Relaxed structures: Fm-3m Na2O(110) on Fd-3m MgSc2S4(110)

4 cells of Na2O(110) on 1 of MgSc2S4(110), with [1-10] along [1-10]; the film is strained by −2.6% and −2.6% in the plane and +1.8% along its normal. The learned potential PET-MAD placed the film on the substrate, for up to three pairs of terminations. DFT then relaxed up to 6 Å on each side of the interface, with the rest of the substrate held and the rest of the film rigid, and the same atoms of each slab alone.

The interface (10 Mg, 80 Na, 40 O, 40 S and 20 Sc atoms), relaxed in r2SCAN+rVV10:
190
Lattice="7.5195 0 0 0 10.6342 0 0 0 51.84" pbc="T T F"
S 3.776 6.367 6.67
S 3.757 1.553 7.006
Sc 3.76 4.106 7.19
Mg 3.76 7.926 8.5
S 1.801 9.395 8.745
Sc 2.06 1.17 8.848
Sc 5.458 1.175 8.848
S 1.918 3.827 8.802
S 5.599 3.829 8.807
S 5.714 9.401 8.751
Mg -0.001 5.178 9.073
S 0.001 1.29 10.4
Sc 0 9.346 10.513
S 3.757 1.477 10.62
Sc 3.76 4.069 10.699
S 3.759 6.582 10.722
S 7.518 6.778 10.76
Mg 3.76 0 12.51
Mg 0 2.659 12.51
S 1.991 4.066 12.51
S 5.529 4.066 12.51
Sc 1.88 6.646 12.51
Sc 5.64 6.646 12.51
S 1.769 9.226 12.51
S 5.751 9.226 12.51
S 3.76 6.568 14.279
S 0 6.725 14.279
Sc 3.76 3.988 14.39
Sc 0 9.305 14.39
S 0 1.251 14.501
S 3.76 1.408 14.501
Sc 1.88 1.329 16.27
Sc 5.64 1.329 16.27
S 1.991 3.909 16.27
S 5.529 3.909 16.27
Mg 0 5.317 16.27
Mg 3.76 7.976 16.27
S 1.769 9.383 16.27
S 5.751 9.383 16.27
S 0 1.251 18.038
S 3.76 1.408 18.038
Sc 3.76 3.988 18.149
Sc 0 9.305 18.149
S 3.76 6.568 18.26
S 0 6.725 18.26
Mg 0.001 2.587 19.974
Sc 1.873 6.717 20.024
Sc 5.649 6.717 20.025
S 1.731 9.258 20.036
S 5.797 9.258 20.041
Mg 3.764 10.539 19.955
S 1.942 4.098 20.099
S 5.579 4.098 20.088
S 3.77 1.485 21.821
S 3.762 6.611 21.752
S 0.003 6.786 21.794
Sc 3.769 4.087 21.954
S 0.015 1.368 22.101
Sc 0.011 9.359 22.07
Mg 0.023 4.532 22.571
Sc 2.103 1.272 23.634
Sc 5.444 1.275 23.628
S 1.942 3.851 23.795
S 5.609 3.853 23.779
Mg 3.77 8.062 23.759
S 1.78 9.477 23.809
S 5.758 9.479 23.802
S 3.778 1.452 25.465
Sc 3.784 4.166 25.562
S 3.784 6.618 25.646
Na 1.945 8.519 26.633
Na 5.628 8.531 26.609
O 3.787 4.015 27.42
Na 1.729 5.67 27.508
Na 5.846 5.675 27.508
O 0.027 9.546 27.476
Na 1.948 0.144 27.561
Na 5.628 0.141 27.573
Na 1.757 2.834 27.584
Na 5.816 2.835 27.583
O 3.788 9.549 27.574
O 0.027 4.179 27.698
Na 3.791 8.014 29.183
Na 0.025 8.075 29.244
Na 0.03 0.086 29.487
Na 3.785 0.061 29.543
O 1.901 1.489 29.459
O 5.675 1.489 29.461
Na 3.788 2.74 29.519
Na 3.788 5.406 29.503
O 1.908 6.678 29.501
O 5.668 6.676 29.506
Na 0.027 2.8 29.616
Na 0.028 5.414 29.638
O 3.788 4.071 31.448
Na 1.92 8.076 31.366
Na 5.656 8.075 31.369
O 0.028 9.426 31.431
Na 1.9 0.112 31.471
Na 5.676 0.112 31.469
Na 1.915 2.749 31.498
Na 5.661 2.749 31.498
O 0.029 4.077 31.529
Na 1.923 5.443 31.497
Na 5.653 5.442 31.498
O 3.788 9.435 31.47
Na 0.028 0.09 33.441
Na 3.788 0.09 33.441
O 1.908 1.432 33.441
O 5.668 1.432 33.441
Na 0.029 2.774 33.441
Na 3.788 2.774 33.441
Na 0.028 5.407 33.441
Na 3.788 5.407 33.441
O 1.908 6.749 33.441
O 5.668 6.749 33.441
Na 0.029 8.091 33.441
Na 3.788 8.091 33.441
Na 1.909 0.115 35.406
Na 5.668 0.115 35.406
Na 1.908 2.748 35.406
Na 5.668 2.748 35.406
O 0.028 4.091 35.406
O 3.788 4.091 35.406
Na 1.909 5.433 35.406
Na 5.668 5.433 35.406
Na 1.908 8.065 35.406
Na 5.668 8.065 35.406
O 0.028 9.408 35.406
O 3.788 9.408 35.406
Na 0.028 0.09 37.371
Na 3.788 0.09 37.371
O 1.908 1.432 37.371
O 5.668 1.432 37.371
Na 0.029 2.774 37.371
Na 3.788 2.774 37.371
Na 0.028 5.407 37.371
Na 3.788 5.407 37.371
O 1.908 6.749 37.371
O 5.668 6.749 37.371
Na 0.029 8.091 37.371
Na 3.788 8.091 37.371
Na 1.909 0.115 39.336
Na 5.668 0.115 39.336
Na 1.908 2.748 39.336
Na 5.668 2.748 39.336
O 0.028 4.091 39.336
O 3.788 4.091 39.336
Na 1.909 5.433 39.336
Na 5.668 5.433 39.336
Na 1.908 8.065 39.336
Na 5.668 8.065 39.336
O 0.028 9.408 39.336
O 3.788 9.408 39.336
Na 0.028 0.091 41.29
Na 3.788 0.091 41.29
O 1.909 1.432 41.274
O 5.669 1.432 41.274
Na 0.029 2.773 41.29
Na 3.789 2.773 41.29
Na 0.028 5.408 41.29
Na 3.788 5.408 41.29
O 1.909 6.749 41.274
O 5.669 6.749 41.274
Na 0.029 8.09 41.29
Na 3.789 8.09 41.29
Na 1.908 0.113 43.23
Na 5.668 0.113 43.23
Na 1.909 2.749 43.231
Na 5.668 2.749 43.231
Na 1.908 5.43 43.23
Na 5.668 5.43 43.23
Na 1.909 8.066 43.231
Na 5.668 8.066 43.231
O 0.028 4.09 43.308
O 3.788 4.09 43.308
O 0.028 9.408 43.308
O 3.788 9.408 43.308
O 1.91 1.432 45.087
O 5.67 1.432 45.087
O 1.91 6.749 45.087
O 5.67 6.749 45.087
Na 0.031 0.179 45.24
Na 3.791 0.179 45.24
Na 0.03 2.684 45.241
Na 3.79 2.684 45.241
Na 0.031 5.497 45.24
Na 3.791 5.497 45.24
Na 0.03 8.001 45.241
Na 3.79 8.001 45.241

The strained slab of Fm-3m Na2O(110) alone (80 Na and 40 O atoms), relaxed in r2SCAN+rVV10:
120
Lattice="7.5195 0 0 0 10.6342 0 0 0 30.72" pbc="T T F"
Na 1.91 0.015 6.485
Na 5.67 0.016 6.493
Na 1.91 2.826 6.488
Na 5.67 2.826 6.483
Na 1.91 5.333 6.484
Na 5.67 5.333 6.488
Na 1.91 8.143 6.491
Na 5.67 8.143 6.484
O 0.03 4.08 6.638
O 3.79 4.08 6.637
O 0.03 9.397 6.64
O 3.79 9.397 6.64
O 1.91 1.423 8.428
O 5.67 1.422 8.429
O 1.91 6.739 8.429
O 5.67 6.738 8.428
Na 0.031 0.087 8.493
Na 3.788 0.087 8.494
Na 0.029 2.76 8.495
Na 3.791 2.759 8.494
Na 0.031 5.403 8.493
Na 3.789 5.403 8.492
Na 0.029 8.076 8.495
Na 3.791 8.075 8.495
Na 1.909 0.104 10.444
Na 5.669 0.104 10.443
Na 1.91 2.741 10.442
Na 5.669 2.741 10.443
Na 1.909 5.421 10.444
Na 5.669 5.422 10.443
Na 1.91 8.057 10.442
Na 5.669 8.057 10.443
O 0.029 4.081 10.466
O 3.789 4.081 10.466
O 0.029 9.398 10.466
O 3.789 9.398 10.466
Na 0.029 0.081 12.416
Na 3.789 0.081 12.416
O 1.909 1.423 12.415
O 5.669 1.423 12.415
Na 0.03 2.765 12.415
Na 3.79 2.765 12.415
Na 0.029 5.398 12.416
Na 3.789 5.398 12.416
O 1.909 6.741 12.415
O 5.669 6.741 12.415
Na 0.03 8.082 12.415
Na 3.79 8.082 12.415
Na 1.91 0.107 14.38
Na 5.67 0.107 14.38
Na 1.909 2.74 14.381
Na 5.669 2.74 14.381
O 0.03 4.082 14.38
O 3.789 4.082 14.38
Na 1.91 5.424 14.38
Na 5.67 5.424 14.38
Na 1.909 8.057 14.381
Na 5.669 8.057 14.381
O 0.03 9.399 14.38
O 3.789 9.399 14.38
Na 0.029 0.081 16.346
Na 3.789 0.081 16.346
O 1.909 1.423 16.345
O 5.669 1.423 16.345
Na 0.03 2.765 16.345
Na 3.79 2.765 16.345
Na 0.029 5.398 16.346
Na 3.789 5.398 16.346
O 1.909 6.741 16.345
O 5.669 6.741 16.345
Na 0.03 8.082 16.345
Na 3.79 8.082 16.345
Na 1.91 0.107 18.31
Na 5.67 0.107 18.31
Na 1.909 2.74 18.311
Na 5.669 2.74 18.311
O 0.03 4.082 18.311
O 3.789 4.082 18.311
Na 1.91 5.424 18.31
Na 5.67 5.424 18.31
Na 1.909 8.057 18.311
Na 5.669 8.057 18.311
O 0.03 9.399 18.311
O 3.789 9.399 18.311
O 1.91 1.423 20.249
O 5.67 1.423 20.249
O 1.91 6.74 20.249
O 5.67 6.74 20.249
Na 0.029 0.083 20.265
Na 3.789 0.083 20.265
Na 0.03 2.764 20.264
Na 3.79 2.764 20.264
Na 0.029 5.4 20.265
Na 3.789 5.4 20.265
Na 0.03 8.081 20.264
Na 3.79 8.081 20.264
Na 1.909 0.104 22.205
Na 5.669 0.104 22.205
Na 1.91 2.74 22.206
Na 5.67 2.74 22.206
Na 1.909 5.421 22.205
Na 5.669 5.421 22.205
Na 1.91 8.058 22.206
Na 5.67 8.058 22.206
O 0.029 4.082 22.283
O 3.789 4.082 22.283
O 0.029 9.399 22.283
O 3.789 9.399 22.283
O 1.911 1.423 24.061
O 5.671 1.423 24.061
O 1.911 6.74 24.061
O 5.671 6.74 24.061
Na 0.032 0.171 24.214
Na 3.792 0.171 24.214
Na 0.032 2.675 24.215
Na 3.792 2.675 24.215
Na 0.032 5.488 24.214
Na 3.792 5.488 24.214
Na 0.032 7.992 24.215
Na 3.792 7.992 24.215
